Relaxed surfaces of Mg2Zn (I4/mcm)

Miller indices refer to the conventional cell with roughly a = 6.7 Å, c = 5.3 Å. A slab's termination, or an adsorbate's site, needn't be the most stable one. Unless it was free, the lattice is the bulk crystal's, which may come from another functional.

A (211) slab (16 Mg and 8 Zn atoms), relaxed in RPBE:
24
Lattice="5.5108 0 0 1.5795 8.5256 0 0 0 23.5877" pbc="T T F"
Zn 2.544 7.682 7.229
Mg 5.297 3.71 7.636
Mg 2.292 1.602 7.749
Mg 5.249 7.056 7.785
Mg 2.478 5.033 8.181
Zn 5.026 1 8.345
Zn 3.66 2.94 9.818
Mg 2.374 7.536 10.142
Mg 5.03 5.382 10.426
Mg 0.883 2.41 10.518
Mg 3.528 0.271 10.838
Zn 2.262 4.842 11.084
Zn 6.408 6.779 12.504
Mg 3.563 2.825 12.75
Mg 0.696 0.686 13.07
Mg 3.639 6.24 13.162
Mg 0.785 4.085 13.445
Zn 3.431 0.155 13.77
Zn 2.064 2.096 15.243
Mg 6.192 6.588 15.407
Mg 4.798 1.494 15.839
Mg 3.421 4.565 15.803
Mg 3.373 7.911 15.951
Zn 6.125 3.94 16.359

A (211) slab with H added as an adsorbate (1 H, 32 Mg and 16 Zn atoms), relaxed in RPBE with the first 24 atoms held:
49
Lattice="-3.9313 8.5256 0 -11.0216 0 0 0 0 23.5877" pbc="T T F"
Zn -13.988 7.682 5.979
Zn -8.477 7.682 5.979
Mg -11.235 3.71 6.386
Mg -5.725 3.71 6.386
Mg -8.729 1.602 6.499
Mg -3.219 1.602 6.499
Mg -11.284 7.056 6.535
Mg -5.773 7.056 6.535
Mg -8.544 5.033 6.931
Mg -3.033 5.033 6.931
Zn -5.995 1 7.095
Zn -0.484 1 7.095
Zn -7.362 2.94 8.568
Zn -1.851 2.94 8.568
Mg -14.159 7.536 8.892
Mg -8.648 7.536 8.892
Mg -11.502 5.382 9.176
Mg -5.991 5.382 9.176
Mg -10.138 2.41 9.268
Mg -4.628 2.41 9.268
Mg -7.494 0.271 9.588
Mg -1.983 0.271 9.588
Zn -8.76 4.842 9.834
Zn -3.249 4.842 9.834
Zn -10.123 6.794 11.224
Zn -4.604 6.793 11.241
Mg -1.934 2.827 11.473
Mg -7.425 2.853 11.471
Mg -10.304 0.699 11.778
Mg -4.79 0.686 11.789
Mg -12.886 6.241 11.893
Mg -7.371 6.239 11.873
Mg -10.22 4.082 12.168
Mg -4.702 4.08 12.187
Zn -7.562 0.181 12.497
Zn -2.065 0.164 12.492
Zn -8.885 2.086 13.931
Zn -3.374 2.048 14.004
Mg -10.352 6.526 14.171
Mg -4.813 6.586 14.178
Mg -12.993 4.504 14.51
Mg -7.502 4.561 14.533
Mg -11.644 1.405 14.605
Mg -6.167 1.516 14.58
Mg -13.067 7.898 14.694
Mg -7.67 7.868 14.665
Zn -10.3 3.87 15.104
Zn -4.772 3.94 15.099
H -3.892 8.026 15.277

A (211) slab with H added as an adsorbate (1 H, 32 Mg and 16 Zn atoms), relaxed in RPBE with the first 24 atoms held:
49
Lattice="-3.9313 8.5256 0 -11.0216 0 0 0 0 23.5877" pbc="T T F"
Zn -13.988 7.682 5.979
Zn -8.477 7.682 5.979
Mg -11.235 3.71 6.386
Mg -5.725 3.71 6.386
Mg -8.729 1.602 6.499
Mg -3.219 1.602 6.499
Mg -11.284 7.056 6.535
Mg -5.773 7.056 6.535
Mg -8.544 5.033 6.931
Mg -3.033 5.033 6.931
Zn -5.995 1 7.095
Zn -0.484 1 7.095
Zn -7.362 2.94 8.568
Zn -1.851 2.94 8.568
Mg -14.159 7.536 8.892
Mg -8.648 7.536 8.892
Mg -11.502 5.382 9.176
Mg -5.991 5.382 9.176
Mg -10.138 2.41 9.268
Mg -4.628 2.41 9.268
Mg -7.494 0.271 9.588
Mg -1.983 0.271 9.588
Zn -8.76 4.842 9.834
Zn -3.249 4.842 9.834
Zn -10.133 6.801 11.231
Zn -4.62 6.797 11.208
Mg -7.462 2.846 11.477
Mg -1.965 2.837 11.478
Mg -10.341 0.69 11.787
Mg -4.832 0.697 11.795
Mg -12.914 6.25 11.904
Mg -7.391 6.26 11.881
Mg -10.245 4.108 12.159
Mg -4.733 4.108 12.188
Zn -7.597 0.196 12.489
Zn -2.099 0.179 12.485
Zn -8.991 2.112 13.927
Zn -3.437 2.109 13.958
Mg -10.347 6.609 14.15
Mg -4.821 6.624 14.133
Mg -7.582 4.587 14.538
Mg -6.212 1.522 14.582
Mg -0.711 1.52 14.568
Mg -13.091 4.602 14.571
Mg -7.63 7.936 14.718
Mg -13.14 7.956 14.712
Zn -10.378 3.957 15.09
Zn -4.792 4.017 15.078
H -6.279 3.304 15.66

A (110) slab (8 Mg and 4 Zn atoms), relaxed in RPBE with the first 6 atoms held:
12
Lattice="5.3746 0 0 2.6873 4.8112 0 0 0 22.3906" pbc="T T F"
Mg 5.375 0.891 5.949
Mg 5.375 3.92 5.949
Mg 2.687 2.406 7.15
Zn 1.344 0 8.316
Zn 4.031 0 8.316
Mg 5.375 2.406 9.169
Mg 2.687 0.845 10.783
Mg 2.687 3.966 10.783
Mg 5.375 2.406 12.256
Zn 1.344 0 13.352
Zn 4.031 0 13.352
Mg 2.687 2.406 13.87

A (110) slab with H added as an adsorbate (1 H, 24 Mg and 12 Zn atoms), relaxed in RPBE with the first 18 atoms held:
37
Lattice="8.0619 4.8112 0 -8.0619 4.8112 0 0 0 22.3906" pbc="T T F"
Mg -2.687 2.406 6.057
Mg 2.687 2.406 6.057
Mg 0 7.217 6.057
Zn -6.718 4.811 6.593
Zn -4.031 4.811 6.593
Zn -1.344 4.811 6.593
Zn 1.344 4.811 6.593
Zn 4.031 4.811 6.593
Zn 6.718 4.811 6.593
Mg 0 2.406 7.653
Mg -2.687 7.217 7.653
Mg 2.687 7.217 7.653
Mg -2.687 3.957 9.169
Mg 2.687 3.957 9.169
Mg -5.375 5.665 9.169
Mg 0 5.665 9.169
Mg 5.375 5.665 9.169
Mg 0 8.768 9.169
Mg 0 2.406 10.758
Mg -2.674 7.208 10.789
Mg 2.674 7.226 10.789
Zn 4.031 4.811 11.536
Zn -4.031 4.811 11.573
Zn 1.3 4.838 11.566
Zn 6.761 4.784 11.566
Zn -6.674 4.819 11.662
Zn -1.388 4.804 11.662
Mg -2.679 2.352 12.616
Mg 2.679 2.459 12.616
Mg 0 7.217 12.846
Mg -0.018 0.888 13.937
Mg 0.018 3.923 13.937
Mg 5.368 3.941 13.894
Mg 2.694 5.682 13.894
Mg -5.301 3.936 14.047
Mg -2.761 5.687 14.047
H -4.031 4.811 15.127

A (110) slab with H added as an adsorbate (1 H, 24 Mg and 12 Zn atoms), relaxed in RPBE with the first 18 atoms held:
37
Lattice="8.0619 4.8112 0 -8.0619 4.8112 0 0 0 22.3906" pbc="T T F"
Mg 0 0.891 5.949
Mg -5.375 3.92 5.949
Mg 0 3.92 5.949
Mg 5.375 3.92 5.949
Mg -2.687 5.702 5.949
Mg 2.687 5.702 5.949
Mg -2.687 2.406 7.15
Mg 2.687 2.406 7.15
Mg 0 7.217 7.15
Zn -6.718 4.811 8.316
Zn -4.031 4.811 8.316
Zn -1.344 4.811 8.316
Zn 1.344 4.811 8.316
Zn 4.031 4.811 8.316
Zn 6.718 4.811 8.316
Mg 0 2.406 9.169
Mg -2.687 7.217 9.169
Mg 2.687 7.217 9.169
Mg 2.696 3.896 10.726
Mg 5.366 5.633 10.738
Mg -0.053 8.665 10.67
Mg -2.708 3.939 10.787
Mg -5.378 5.593 10.799
Mg 0.02 5.568 10.761
Mg -2.67 7.106 12.204
Mg 0.006 2.316 12.254
Mg 2.692 7.138 12.272
Zn -6.831 4.686 13.119
Zn 4.027 4.696 13.242
Zn 6.662 4.687 13.24
Zn -1.302 4.699 13.252
Zn 1.367 4.717 13.283
Zn -4.032 4.703 13.37
Mg -2.674 2.292 13.78
Mg 2.681 2.29 13.804
Mg -0.022 7.105 13.791
H -4.38 5.701 14.709

A (110) slab with H added as an adsorbate (1 H, 24 Mg and 12 Zn atoms), relaxed in RPBE with the first 18 atoms held:
37
Lattice="8.0619 4.8112 0 -8.0619 4.8112 0 0 0 22.3906" pbc="T T F"
Mg 0 0.891 5.949
Mg -5.375 3.92 5.949
Mg 0 3.92 5.949
Mg 5.375 3.92 5.949
Mg -2.687 5.702 5.949
Mg 2.687 5.702 5.949
Mg -2.687 2.406 7.15
Mg 2.687 2.406 7.15
Mg 0 7.217 7.15
Zn -6.718 4.811 8.316
Zn -4.031 4.811 8.316
Zn -1.344 4.811 8.316
Zn 1.344 4.811 8.316
Zn 4.031 4.811 8.316
Zn 6.718 4.811 8.316
Mg 0 2.406 9.169
Mg -2.687 7.217 9.169
Mg 2.687 7.217 9.169
Mg 2.693 3.962 10.734
Mg 0.032 5.672 10.711
Mg 5.369 5.661 10.734
Mg -0.032 8.762 10.711
Mg -2.703 3.969 10.795
Mg -5.359 5.653 10.795
Mg -2.68 7.219 12.232
Mg 2.68 7.214 12.232
Mg 0 2.406 12.267
Zn -6.795 4.804 13.176
Zn -1.267 4.819 13.176
Zn -4.031 4.811 13.252
Zn 1.384 4.811 13.265
Zn 4.031 4.811 13.273
Zn 6.678 4.811 13.265
Mg -2.702 2.436 13.794
Mg 2.702 2.376 13.794
Mg 0 7.217 13.778
H -4.031 4.811 14.871
